Relaxed structures from a DFT study of dicobalt hexacarbonyl tert-butylacetylene adsorbed on a free monolayer of h-BN

They can include metastable forms and reference structures, such as a clean host or a free molecule. Learned potentials proposed many of the starting structures, and made any amorphous part.

A slab (B25C12Co2H10N25O6), relaxed in r2SCAN+rVV10 with the first atom held:
80
Lattice="12.5026 0 0 -6.2513 10.8276 0 0 0 24" pbc="T T F"
B 0 1.444 5.028
N 1.249 0.719 5.019
N 11.251 0.719 5.014
B 6.251 7.935 5.044
N -3.751 9.381 5.045
N 3.749 9.381 5.048
N 6.25 9.381 4.99
B -4.998 10.102 5.005
B 4.997 10.102 5
N 3.749 0.719 5.088
N 6.25 0.719 5.124
N 8.751 0.719 5.085
B 2.502 1.442 5.068
B 4.999 1.442 5.121
B 7.499 1.442 5.117
B 10 1.443 5.064
N -0.001 2.885 5.075
N 2.499 2.885 5.093
N 5 2.885 5.131
N 7.501 2.885 5.129
N 10.001 2.884 5.095
B -1.252 3.608 5.099
B 1.25 3.607 5.099
B 3.75 3.606 5.125
B 6.25 3.607 5.134
B 8.75 3.607 5.12
N 1.249 5.05 5.127
N -1.251 5.05 5.117
N 3.75 5.05 5.132
N 6.25 5.051 5.124
N 8.751 5.05 5.122
B -2.502 5.772 5.118
B -0.001 5.772 5.127
B 2.5 5.771 5.129
B 5.001 5.771 5.118
B 7.5 5.772 5.11
N -2.502 7.216 5.107
N -0.001 7.216 5.129
N 2.5 7.216 5.118
N 5 7.216 5.081
N 7.501 7.216 5.067
B -3.751 7.937 5.072
B -1.251 7.938 5.114
B 1.249 7.938 5.122
B 3.75 7.936 5.081
N -1.251 9.382 5.102
N 1.249 9.382 5.114
B -2.5 10.104 5.081
B -0.002 10.104 5.117
B 2.498 10.104 5.082
H 6.177 10.688 7.055
H 9.582 0.486 7.91
H 3.915 8.793 8.024
C 6.252 10.7 8.124
O 3.073 2.181 8.325
O 6.68 7.028 8.331
O -2.501 9.812 8.324
O -1.086 3.41 8.355
C 2.082 1.813 8.76
C -0.468 2.548 8.784
C 6.902 8.062 8.767
C -3.559 9.755 8.754
C 9.441 0.46 8.994
C 3.739 8.852 9.101
H 8.398 0.206 9.197
C 5.521 10.543 9.237
H 2.681 8.657 9.289
Co 0.517 1.236 9.392
H 9.631 1.456 9.395
Co -5.224 9.657 9.384
H 4.321 8.07 9.591
C 4.109 10.241 9.645
C -5.109 9.368 11.142
C 0.518 1.539 11.151
C 3.933 10.266 11.161
H 2.898 10.037 11.422
H 10.427 0.422 11.567
H 4.575 9.527 11.643
O 0.514 1.725 12.278
O -5.05 9.188 12.268

A slab (B25C12Co2H10N25O6), relaxed in r2SCAN+rVV10 with the first atom held:
80
Lattice="12.5026 0 0 -6.2513 10.8276 0 0 0 24" pbc="T T F"
B 0 1.444 5.028
N 11.249 0.724 5.031
B 9.997 1.444 5.02
N -0.003 2.889 5.006
N 9.999 2.89 5.003
B -1.252 3.615 5.002
N -1.253 5.056 5.048
N 1.247 0.724 5.075
N 3.748 0.724 5.124
N 6.248 0.724 5.134
N 8.748 0.724 5.071
B 2.499 1.446 5.101
B 4.997 1.446 5.137
B 7.497 1.446 5.101
N 2.497 2.889 5.098
N 4.998 2.89 5.144
N 7.499 2.89 5.103
B 1.249 3.612 5.065
B 3.747 3.612 5.135
B 6.247 3.612 5.136
B 8.747 3.613 5.064
N 1.247 5.055 5.094
N 3.747 5.055 5.142
N 6.248 5.055 5.148
N 8.749 5.055 5.098
B -2.504 5.779 5.089
B -0.002 5.777 5.089
B 2.498 5.776 5.133
B 7.498 5.777 5.135
N -2.504 7.22 5.118
N -0.003 7.22 5.127
N 2.497 7.22 5.144
N 4.998 7.221 5.15
N 7.498 7.221 5.144
B -3.754 7.942 5.136
B -1.254 7.942 5.132
B 1.247 7.942 5.138
B 3.748 7.942 5.14
B 6.247 7.942 5.141
N -3.754 9.386 5.135
N -1.254 9.386 5.145
N 1.247 9.386 5.135
N 3.747 9.386 5.106
N 6.248 9.386 5.112
B -5.004 10.107 5.109
B -2.504 10.108 5.137
B -0.004 10.107 5.139
B 2.497 10.106 5.104
B 4.998 10.106 5.084
B 4.997 5.777 5.153
H -1.297 2.316 7.068
H 8.683 0.894 8.047
H 8.527 3.477 8.031
C -1.193 2.344 8.136
O 2.412 0.956 8.317
O 2.204 4.213 8.287
O -1.737 6.014 8.312
O 4.985 9.489 8.374
C 1.17 3.987 8.717
C -1.249 5.074 8.744
C 1.359 1.048 8.752
C 5.352 10.485 8.8
C 8.559 0.937 9.133
C 8.406 3.432 9.117
C 10.591 2.314 9.266
H 7.341 3.34 9.338
H 7.491 0.898 9.358
Co -0.297 1.188 9.398
Co -0.457 3.642 9.364
H 8.763 4.369 9.546
H 9.029 0.056 9.571
C 9.16 2.23 9.707
C -0.395 3.968 11.117
C -0.197 0.908 11.157
C 9.028 2.232 11.228
H 7.976 2.17 11.513
H 9.549 1.38 11.667
H 9.442 3.146 11.656
O -0.366 4.166 12.241
O -0.143 0.735 12.285

A slab (B25C12Co2H10N25O6), relaxed in r2SCAN+rVV10 with the first atom held:
80
Lattice="12.5026 0 0 -6.2513 10.8276 0 0 0 24" pbc="T T F"
B 0 1.444 5.028
N 1.254 0.723 5.037
N 0.002 2.889 5.038
N 3.754 0.724 5.139
N 11.254 0.723 5.094
B 2.508 1.444 5.063
N 2.504 2.89 5.063
B -1.249 3.612 5.121
B 1.254 3.615 5.062
B 3.755 3.613 5.149
N 1.253 5.055 5.131
B -4.997 10.106 5.126
N 6.254 0.724 5.235
N 8.755 0.724 5.214
B 5.005 1.446 5.192
B 7.504 1.446 5.235
B 10.003 1.446 5.152
N 5.003 2.889 5.197
N 7.505 2.889 5.242
N 10.005 2.889 5.156
B 6.254 3.612 5.238
B 8.755 3.611 5.221
N -1.247 5.054 5.177
N 3.753 5.054 5.184
N 6.254 5.055 5.249
N 8.755 5.054 5.243
B -2.498 5.776 5.229
B 0.003 5.777 5.179
B 2.504 5.778 5.179
B 5.004 5.776 5.233
N -2.498 7.22 5.246
N 0.003 7.219 5.23
N 2.504 7.22 5.215
N 5.004 7.22 5.237
N 7.505 7.221 5.248
B -3.748 7.942 5.233
B -1.247 7.942 5.24
B 1.254 7.941 5.235
B 3.754 7.941 5.226
B 6.254 7.941 5.224
N -3.748 9.386 5.187
N -1.248 9.386 5.231
N 1.253 9.386 5.249
N 3.755 9.386 5.212
N 6.255 9.386 5.167
B -2.496 10.107 5.188
B 0.003 10.107 5.242
B 2.503 10.107 5.226
B 5.003 10.106 5.155
B 7.504 5.776 5.256
H 1.264 2.115 7.102
H 11.25 0.613 8.026
H -5.322 10.047 8.045
C 1.294 2.199 8.171
O 1.787 6.031 8.349
O -2.004 3.919 8.371
O 4.55 4.278 8.4
O -2.004 10.792 8.445
C 3.845 3.483 8.822
C -0.955 3.753 8.796
C 1.355 5.061 8.774
C 3.642 0.843 8.861
C 11.205 0.471 9.109
C -5.437 9.96 9.128
C 0.887 1.585 9.29
H 6.469 9.07 9.339
H 4.403 10.378 9.313
Co 2.746 2.226 9.448
Co 0.67 3.543 9.411
H 10.65 1.303 9.545
H -4.452 9.82 9.573
C 0.114 0.372 9.711
C 0.022 0.249 11.23
C 3.007 2.141 11.211
C 0.431 3.789 11.162
H 5.699 10.189 11.501
H 1.014 0.16 11.676
H -0.473 1.119 11.663
O 3.16 2.09 12.342
O 0.275 3.94 12.283

A slab (B25C12Co2H10N25O6), relaxed in r2SCAN+rVV10 with the first atom held:
80
Lattice="12.5026 0 0 -6.2513 10.8276 0 0 0 24" pbc="T T F"
B 0 1.444 5.028
N 10.002 2.889 4.931
B -1.248 3.61 4.947
B 8.749 3.609 4.907
N -1.25 5.055 4.936
N 8.752 5.055 4.883
B -2.501 5.78 4.91
N 6.252 0.724 5.031
N 8.752 0.725 5.023
N 11.252 0.724 5.015
B 5.001 1.446 5.045
B 7.5 1.445 5.006
B 10.003 1.444 4.99
N 0 2.889 5.006
N 5.001 2.89 5.035
N 7.501 2.889 4.958
B 1.251 3.611 5.035
B 6.25 3.611 4.991
N 1.25 5.055 5.037
N 6.252 5.055 4.983
B 0.002 5.777 4.997
B 5.002 5.776 5.037
B 7.5 5.777 4.951
N -2.5 7.221 4.963
N 0 7.22 5.02
N 7.502 7.22 4.998
B -3.751 7.944 4.995
B -1.25 7.944 5.007
B 6.251 7.942 5.039
N -3.751 9.386 5.026
N -1.25 9.386 5.038
B -5.001 10.107 5.047
B -2.501 10.108 5.042
B 0 10.108 5.046
B 5.001 10.108 5.05
N 1.25 0.724 5.053
N 3.751 0.724 5.057
B 2.501 1.445 5.059
N 2.5 2.89 5.059
B 3.752 3.611 5.054
N 3.751 5.055 5.056
B 2.502 5.777 5.059
N 2.501 7.221 5.068
N 5.002 7.22 5.054
B 1.251 7.943 5.053
B 3.752 7.942 5.068
N 1.25 9.386 5.058
N 3.751 9.386 5.064
N 6.252 9.386 5.052
B 2.501 10.108 5.053
H 9.721 4.468 6.981
H 0.079 4.01 7.874
H -0.65 6.493 7.931
C 9.635 4.458 8.05
O 6.726 1.949 8.225
O -3.565 8.092 8.203
O 10.94 0.994 8.331
O 5.806 5.092 8.283
C 10.267 1.823 8.743
C 7.681 2.389 8.673
C 6.868 5.224 8.687
C -3.71 7.05 8.651
C 0.212 4.069 8.957
C -0.489 6.467 9.012
H 1.236 4.39 9.16
C -2.161 4.671 9.168
H 0.55 6.737 9.211
Co 9.193 3.076 9.324
Co 8.53 5.443 9.294
H 0.081 3.071 9.378
H -1.129 7.218 9.476
C -0.776 5.068 9.581
C 8.402 5.75 11.047
C 9.194 2.791 11.085
C -0.613 5.081 11.098
H 0.404 5.375 11.365
H -0.802 4.093 11.521
H -1.302 5.79 11.561
O 9.203 2.62 12.214
O 8.334 5.942 12.171
